Relaxed structures from a DFT study of interstitial F next to interstitial H in ZrO2 (P21/c)

They can include metastable forms, forms that only their symmetry keeps from distorting, and reference structures, such as a clean host or a free molecule. Many lattices were held, and may come from another functional. Learned potentials proposed many of the starting structures, and made any amorphous part.

A supercell with the defect (1 F, 1 H, 48 O and 24 Zr atoms, charge +1, net moment 1 μB), relaxed in r2SCAN:
74
Lattice="-6.0151 5.2249 5.2704 -6.0151 -5.2249 5.2704 3.43 0 10.5114" pbc="T T T"
O -3.514 0.843 3.469
Zr -1.759 -0.167 3.752
O -2.756 -2.093 4.1
Zr -4.705 2.397 4.172
O -1.062 1.296 5.141
O -5.742 -1.294 5.393
O -0.599 -1.302 5.353
O -5.783 3.962 5.365
F -2.976 -0.437 5.719
O -3.925 -3.489 5.995
O -4.015 1.838 6.142
Zr -2.179 -2.446 6.339
Zr -2.217 2.83 6.378
Zr -5.088 0.217 6.814
Zr 0.03 0.213 6.768
O -3.665 -1.33 7.557
O -6.699 -3.891 7.805
O -6.684 1.334 7.787
O -1.568 1.326 7.768
O -6.262 -1.345 8.029
O -1.098 -1.319 7.977
O -6.191 3.889 8.006
O -4.341 -4.313 8.684
O -9.553 0.829 8.716
O -4.306 0.893 8.667
O 0.764 0.862 8.7
H -8.49 2.353 8.863
Zr -7.799 -0.261 9.017
Zr 2.49 -0.247 8.974
Zr -2.565 -0.183 9.062
Zr -5.548 -2.824 9.422
Zr -5.519 2.397 9.411
O -8.96 -1.787 9.705
O -3.802 3.496 9.701
O -3.863 -1.654 9.768
O -7.126 1.26 10.419
O -1.948 1.291 10.43
O -1.484 -1.26 10.639
O -6.651 -1.269 10.655
O -4.769 -3.495 11.334
O -4.775 1.716 11.318
O 0.35 1.769 11.35
Zr -3.056 -2.403 11.641
Zr -3.054 2.831 11.627
Zr -11.126 0.215 12.068
Zr -5.963 0.206 12.05
Zr -0.8 0.224 12.058
O -4.238 -0.882 12.35
O -9.377 -0.832 12.332
O 0.951 -0.819 12.294
O -4.268 4.333 12.339
O -2.433 -3.898 13.047
O -2.401 1.336 13.046
O -7.54 1.366 13.029
O -1.908 -1.365 13.275
O -7.072 -1.347 13.279
O -1.931 3.874 13.259
O -5.233 0.862 13.981
Zr -8.643 -0.21 14.262
Zr -3.487 -0.208 14.26
Zr -1.394 -2.89 14.662
Zr -6.393 -2.812 14.688
Zr -6.41 2.392 14.682
O -4.65 -1.751 14.971
O -4.68 3.462 14.959
O -2.873 -3.977 15.678
O -2.836 1.248 15.678
O -7.988 1.285 15.669
O -7.499 -1.258 15.902
O -5.667 1.767 16.621
Zr -3.935 -2.388 16.902
Zr -3.905 2.843 16.874
Zr -6.834 0.212 17.305
O -5.115 -0.865 17.588

A supercell with the defect (1 F, 1 H, 48 O and 24 Zr atoms, charge +1, net moment 1 μB), relaxed in HSE06:
74
Lattice="-6.0151 5.2249 5.2704 -6.0151 -5.2249 5.2704 3.43 0 10.5114" pbc="T T T"
O -3.503 0.859 3.457
Zr -1.759 -0.17 3.753
O -2.759 -2.095 4.113
Zr -4.701 2.396 4.175
O -1.052 1.291 5.138
O -5.758 -1.291 5.396
O -0.597 -1.311 5.357
O -5.796 3.962 5.371
F -2.95 -0.447 5.727
O -3.917 -3.499 5.987
O -4.009 1.824 6.124
Zr -2.168 -2.457 6.329
Zr -2.22 2.829 6.381
Zr -5.117 0.24 6.81
Zr 0.031 0.212 6.772
O -3.67 -1.304 7.522
O -6.689 -3.892 7.801
O -6.682 1.34 7.779
O -1.557 1.326 7.766
O -6.266 -1.344 8.035
O -1.118 -1.319 7.983
O -6.2 3.893 8.011
O -4.306 0.903 8.648
O -4.333 -4.304 8.668
O -9.542 0.844 8.7
O 0.776 0.881 8.679
H -8.499 2.353 8.875
Zr -7.804 -0.27 9.017
Zr 2.486 -0.246 8.971
Zr -2.578 -0.184 9.066
Zr -5.538 -2.828 9.43
Zr -5.513 2.399 9.412
O -8.971 -1.771 9.727
O -3.809 3.507 9.718
O -3.856 -1.658 9.768
O -7.114 1.259 10.412
O -1.94 1.29 10.422
O -1.494 -1.257 10.647
O -6.662 -1.273 10.663
O -4.759 -3.514 11.317
O -4.762 1.695 11.297
O 0.362 1.749 11.331
Zr -3.063 -2.397 11.634
Zr -3.058 2.832 11.628
Zr -5.957 0.206 12.049
Zr -11.121 0.217 12.072
Zr -0.797 0.228 12.062
O 0.938 -0.834 12.317
O -9.388 -0.851 12.352
O -4.251 -0.901 12.37
O -4.282 4.312 12.359
O -2.419 -3.897 13.041
O -2.389 1.335 13.041
O -7.527 1.361 13.019
O -1.923 -1.365 13.282
O -7.083 -1.346 13.287
O -1.944 3.874 13.267
O -5.222 0.883 13.958
Zr -8.646 -0.215 14.263
Zr -3.494 -0.212 14.257
Zr -1.394 -2.892 14.663
Zr -6.391 -2.816 14.69
Zr -6.408 2.39 14.683
O -4.665 -1.732 14.992
O -4.697 3.486 14.979
O -2.861 -3.973 15.672
O -7.974 1.283 15.661
O -2.832 1.254 15.67
O -7.51 -1.262 15.912
O -5.657 1.747 16.599
Zr -3.938 -2.388 16.902
Zr -3.917 2.855 16.869
Zr -6.831 0.214 17.307
O -5.126 -0.887 17.611

A supercell with the defect (1 F, 1 H, 48 O and 24 Zr atoms, charge +1, net moment 1 μB), relaxed in PBEsol:
74
Lattice="-6.0151 5.2249 5.2704 -6.0151 -5.2249 5.2704 3.43 0 10.5114" pbc="T T T"
O -3.507 0.853 3.458
Zr -1.761 -0.182 3.754
O -2.759 -2.1 4.121
Zr -4.709 2.388 4.172
O -1.059 1.297 5.14
O -5.744 -1.297 5.389
O -0.602 -1.3 5.358
O -5.786 3.959 5.369
F -2.969 -0.421 5.698
O -3.931 -3.491 5.998
O -4.01 1.835 6.133
Zr -2.195 -2.422 6.347
Zr -2.217 2.839 6.376
Zr -5.072 0.214 6.821
Zr 0.03 0.221 6.766
O -3.656 -1.317 7.569
O -6.701 -3.895 7.802
O -6.674 1.328 7.786
O -1.561 1.33 7.768
O -6.263 -1.351 8.024
O -1.091 -1.314 7.982
O -6.196 3.886 8.011
O -4.337 -4.308 8.679
O -9.537 0.845 8.706
O -4.294 0.908 8.661
O 0.777 0.875 8.687
H -8.511 2.308 8.895
Zr -7.794 -0.269 9.014
Zr 2.491 -0.258 8.973
Zr -2.559 -0.185 9.053
Zr -5.556 -2.835 9.415
Zr -5.525 2.391 9.417
O -8.97 -1.778 9.713
O -3.809 3.504 9.71
O -3.889 -1.629 9.783
O -7.125 1.259 10.419
O -1.942 1.294 10.429
O -1.493 -1.26 10.637
O -6.656 -1.269 10.653
O -4.757 -3.502 11.321
O -4.768 1.711 11.311
O 0.363 1.756 11.337
Zr -3.048 -2.401 11.644
Zr -3.052 2.838 11.624
Zr -5.972 0.218 12.045
Zr -11.129 0.221 12.069
Zr -0.8 0.23 12.056
O -4.247 -0.89 12.344
O -9.385 -0.837 12.341
O 0.939 -0.837 12.309
O -4.274 4.327 12.346
O -2.426 -3.9 13.045
O -2.398 1.335 13.042
O -7.539 1.372 13.028
O -1.916 -1.367 13.273
O -7.076 -1.344 13.278
O -1.933 3.874 13.261
O -5.227 0.869 13.967
Zr -8.644 -0.215 14.261
Zr -3.487 -0.211 14.256
Zr -1.401 -2.893 14.662
Zr -6.393 -2.819 14.687
Zr -6.41 2.385 14.681
O -4.657 -1.74 14.975
O -4.687 3.469 14.972
O -2.872 -3.981 15.675
O -2.832 1.244 15.674
O -7.985 1.288 15.667
O -7.5 -1.256 15.902
O -5.656 1.753 16.607
Zr -3.931 -2.382 16.898
Zr -3.898 2.844 16.88
Zr -6.832 0.218 17.303
O -5.124 -0.878 17.596

A supercell with the defect (1 F, 1 H, 48 O and 24 Zr atoms, charge +1, net moment 1 μB), relaxed in RPBE:
74
Lattice="-6.0151 5.2249 5.2704 -6.0151 -5.2249 5.2704 3.43 0 10.5114" pbc="T T T"
O -3.522 0.831 3.472
Zr -1.756 -0.167 3.741
O -2.755 -2.1 4.073
Zr -4.709 2.392 4.171
O -1.065 1.299 5.14
O -0.595 -1.295 5.348
O -5.733 -1.295 5.391
O -5.769 3.964 5.361
F -2.988 -0.426 5.705
O -3.93 -3.479 6.004
O -4.028 1.855 6.164
Zr -2.184 -2.432 6.347
Zr -2.218 2.832 6.376
Zr -5.075 0.206 6.827
Zr 0.033 0.215 6.764
O -3.662 -1.35 7.586
O -6.707 -3.887 7.804
O -6.692 1.332 7.795
O -1.578 1.326 7.768
O -6.262 -1.346 8.027
O -1.077 -1.323 7.973
O -6.18 3.886 8.002
O -4.348 -4.322 8.705
O -9.573 0.802 8.739
O 0.745 0.831 8.729
O -4.308 0.887 8.685
H -8.468 2.336 8.853
Zr -7.802 -0.26 9.019
Zr 2.493 -0.251 8.977
Zr -2.554 -0.188 9.053
Zr -5.554 -2.824 9.42
Zr -5.522 2.393 9.413
O -8.949 -1.813 9.681
O -3.793 3.481 9.681
O -3.884 -1.632 9.791
O -7.136 1.257 10.425
O -1.959 1.29 10.434
O -1.474 -1.261 10.629
O -6.646 -1.265 10.653
O -4.789 1.739 11.345
O -4.778 -3.473 11.361
O 0.333 1.798 11.371
Zr -3.051 2.834 11.627
Zr -3.046 -2.401 11.652
Zr -11.126 0.219 12.065
Zr -5.969 0.209 12.051
Zr -0.801 0.228 12.052
O -4.226 -0.861 12.33
O -9.364 -0.811 12.31
O 0.968 -0.794 12.258
O -4.25 4.359 12.314
O -7.549 1.37 13.036
O -2.447 -3.897 13.055
O -2.415 1.338 13.051
O -7.063 -1.353 13.273
O -1.894 -1.366 13.269
O -1.919 3.87 13.253
O -5.252 0.829 14.012
Zr -8.64 -0.212 14.263
Zr -3.484 -0.21 14.264
Zr -1.397 -2.891 14.663
Zr -6.395 -2.816 14.685
Zr -6.408 2.387 14.683
O -4.631 -1.782 14.94
O -4.656 3.425 14.929
O -2.883 -3.982 15.684
O -2.844 1.24 15.687
O -8.003 1.287 15.674
O -7.487 -1.253 15.895
O -5.682 1.793 16.647
Zr -3.935 -2.383 16.9
Zr -3.898 2.84 16.875
Zr -6.836 0.215 17.304
O -5.1 -0.835 17.557
